Relaxed crystal structures

CsNaSiO3 (Fmmm), relaxed in r2SCAN:
{"group": "Fmmm", "cell": {"a": 13.464, "b": 9.136, "c": 7.001}, "sites": [["Cs", "8g", 0.3671, 0, 0], ["Na", "8f", 0.25, 0.25, 0.25], ["Si", "8g", 0.0917, 0, 0], ["O", "16o", 0.1587, 0.145, 0], ["O", "8i", 0, 0, 0.1683]]}

CsNaSiO3 (C2/m), relaxed in r2SCAN:
{"group": "C2/m", "cell": {"a": 10.397, "b": 6.846, "c": 7.518, "beta": 126.03}, "sites": [["Cs", "4i", 0.2185, 0, 0.6202], ["Na", "4g", 0, 0.2265, 0], ["Si", "4i", 0.3899, 0, 0.2983], ["O", "4h", 0, 0.3282, 0.5], ["O", "4i", 0.2068, 0, 0.2087], ["O", "4i", 0.4282, 0, 0.1224]]}

RbNaSiO3 (C2/m), relaxed in r2SCAN:
{"group": "C2/m", "cell": {"a": 10.104, "b": 6.546, "c": 7.399, "beta": 124.94}, "sites": [["Rb", "4i", 0.2243, 0, 0.6285], ["Na", "4g", 0, 0.227, 0], ["Si", "4i", 0.3871, 0, 0.3012], ["O", "4h", 0, 0.319, 0.5], ["O", "4i", 0.204, 0, 0.2263], ["O", "4i", 0.4205, 0, 0.1162]]}

KNaSiO3 (C2/m), relaxed in r2SCAN:
{"group": "C2/m", "cell": {"a": 9.974, "b": 6.354, "c": 7.212, "beta": 124.64}, "sites": [["K", "4i", 0.2234, 0, 0.6299], ["Na", "4g", 0, 0.2273, 0], ["Si", "4i", 0.3828, 0, 0.3006], ["O", "4h", 0, 0.3124, 0.5], ["O", "4i", 0.202, 0, 0.2405], ["O", "4i", 0.4071, 0, 0.1019]]}

KNaSiO3 (P31m), relaxed in r2SCAN:
{"group": "P31m", "cell": {"a": 7.533, "c": 5.539}, "sites": [["K", "3c", 0.6038, 0, 0.44], ["Na", "1a", 0, 0, 0.5125], ["Na", "2b", "1/3", "2/3", 0.8922], ["Si", "3c", 0.227, 0, -0.0069], ["O", "3c", 0.2608, 0, 0.2788], ["O", "3c", 0.4029, 0, 0.8325], ["O", "3c", 0.8006, 0, 0.9106]]}

CsNaSiO3 (R3m), relaxed in r2SCAN:
{"group": "R3m", "cell": {"a": 9.478, "c": 14.373}, "sites": [["Cs", "9b", -0.1347, 0.1347, 0.722], ["Na", "9b", 0.127, -0.127, 0.1471], ["Si", "9b", -0.1048, 0.1048, -0.0263], ["O", "9b", -0.1218, 0.1218, 0.0846], ["O", "9b", -0.1859, 0.1859, 0.9122], ["O", "9b", 0.0934, -0.0934, 0.9482]]}

NaLiSiO3 (P21), relaxed in r2SCAN:
{"group": "P2_1", "cell": {"a": 5.742, "b": 4.764, "c": 5.702, "beta": 121.27}, "sites": [["Na", "2a", 0.3405, 0.98, 0.5245], ["Li", "2a", 0.6607, 0.0111, 0.1644], ["Si", "2a", 0.9854, 0.5052, 0.1552], ["O", "2a", 0.2467, 0.4659, 0.4566], ["O", "2a", 0.6998, 0.4028, 0.1071], ["O", "2a", 0.9581, 0.8481, 0.0747]]}

Na2Li4Si2O7 (C2), relaxed in r2SCAN:
{"group": "C2", "cell": {"a": 10.318, "b": 4.776, "c": 6.709, "beta": 95.15}, "sites": [["Na", "4c", 0.2248, 0.21, 0.6919], ["Li", "4c", 0.8636, 0.6665, 0.0766], ["Li", "2b", 0, 0.7287, 0.5], ["Li", "2b", 0, 0.232, 0.5], ["Si", "4c", 0.0796, 0.2143, 0.1883], ["O", "2a", 0, 0.0268, 0], ["O", "4c", 0.1162, 0.0074, 0.3788], ["O", "4c", 0.9752, 0.4407, 0.2679], ["O", "4c", 0.2038, 0.3627, 0.1062]]}

Na2Zn2Si2O7 (C2), relaxed in r2SCAN:
{"group": "C2", "cell": {"a": 9.263, "b": 5.139, "c": 7.482, "beta": 111.68}, "sites": [["Na", "4c", 0.8452, 0.71, 0.0779], ["Zn", "4c", 0.226, 0.1971, 0.6281], ["Si", "4c", 0.053, 0.2107, 0.207], ["O", "2a", 0, 0.0374, 0], ["O", "4c", 0.1482, 1.0099, 0.3805], ["O", "4c", 0.9, 0.3199, 0.2344], ["O", "4c", 0.1618, 0.4405, 0.1816]]}

Na2Mn2Si2O7 (C2), relaxed in r2SCAN:
{"group": "C2", "cell": {"a": 9.266, "b": 5.213, "c": 7.706, "beta": 111.8}, "sites": [["Na", "4c", 0.8419, 0.71, 0.0687], ["Mn", "4c", 0.2214, 0.1983, 0.6224], ["Si", "4c", 0.0509, 0.212, 0.2008], ["O", "2a", 0, 0.0408, 0], ["O", "4c", 0.1397, 0.0118, 0.3704], ["O", "4c", 0.8961, 0.3234, 0.2218], ["O", "4c", 0.1651, 0.4347, 0.1832]]}

Na2Cu2Si2O7 (C2), relaxed in r2SCAN:
{"group": "C2", "cell": {"a": 8.597, "b": 5.353, "c": 7.734, "beta": 119.14}, "sites": [["Na", "4c", 0.859, 0.71, 0.0776], ["Cu", "4c", 0.1945, 0.1991, 0.6211], ["Si", "4c", 0.0766, 0.2176, 0.2135], ["O", "2a", 0, 0.0525, 0], ["O", "4c", 0.1894, 1.0261, 0.3964], ["O", "4c", 0.911, 0.3322, 0.2323], ["O", "4c", 0.1927, 0.4371, 0.1884]]}

Na2Cd2Si2O7 (C2), relaxed in r2SCAN:
{"group": "C2", "cell": {"a": 9.3, "b": 5.352, "c": 8.067, "beta": 113.28}, "sites": [["Na", "4c", 0.84, 0.71, 0.0585], ["Cd", "4c", 0.2063, 0.1974, 0.6202], ["Si", "4c", 0.0555, 0.2131, 0.1938], ["O", "2a", 0, 0.0442, 0], ["O", "4c", 0.1331, 0.0134, 0.3592], ["O", "4c", 0.9046, 0.3404, 0.2111], ["O", "4c", 0.1769, 0.4168, 0.1785]]}

Na2Co2Si2O7 (C2), relaxed in r2SCAN:
{"group": "C2", "cell": {"a": 9.148, "b": 5.196, "c": 7.558, "beta": 112.81}, "sites": [["Na", "4c", 0.8472, 0.71, 0.0776], ["Co", "4c", 0.2239, 0.2019, 0.6288], ["Si", "4c", 0.0555, 0.2119, 0.2066], ["O", "2a", 0, 0.0407, 0], ["O", "4c", 0.151, 1.0123, 0.3801], ["O", "4c", 0.9003, 0.3224, 0.2318], ["O", "4c", 0.1668, 0.4384, 0.1831]]}

Na2Mg2Si2O7 (C2), relaxed in r2SCAN:
{"group": "C2", "cell": {"a": 9.349, "b": 5.147, "c": 7.515, "beta": 111.84}, "sites": [["Na", "4c", 0.8455, 0.71, 0.0799], ["Mg", "4c", 0.2279, 0.2054, 0.6308], ["Si", "4c", 0.0532, 0.2147, 0.206], ["O", "2a", 0, 0.0406, 0], ["O", "4c", 0.1522, 0.0195, 0.38], ["O", "4c", 0.9012, 0.3163, 0.2357], ["O", "4c", 0.1592, 0.4485, 0.1835]]}

Na2Mn2Si2O7 (C2), relaxed in PBEsol:
{"group": "C2", "cell": {"a": 9.308, "b": 5.177, "c": 7.545, "beta": 109.94}, "sites": [["Na", "4c", 0.8414, 0.71, 0.0726], ["Mn", "4c", 0.2309, 0.1949, 0.6184], ["Si", "4c", 0.0465, 0.212, 0.2032], ["O", "2a", 0, 0.0383, 0], ["O", "4c", 0.1352, 0.008, 0.3724], ["O", "4c", 0.891, 0.3195, 0.2265], ["O", "4c", 0.1596, 0.4391, 0.1829]]}
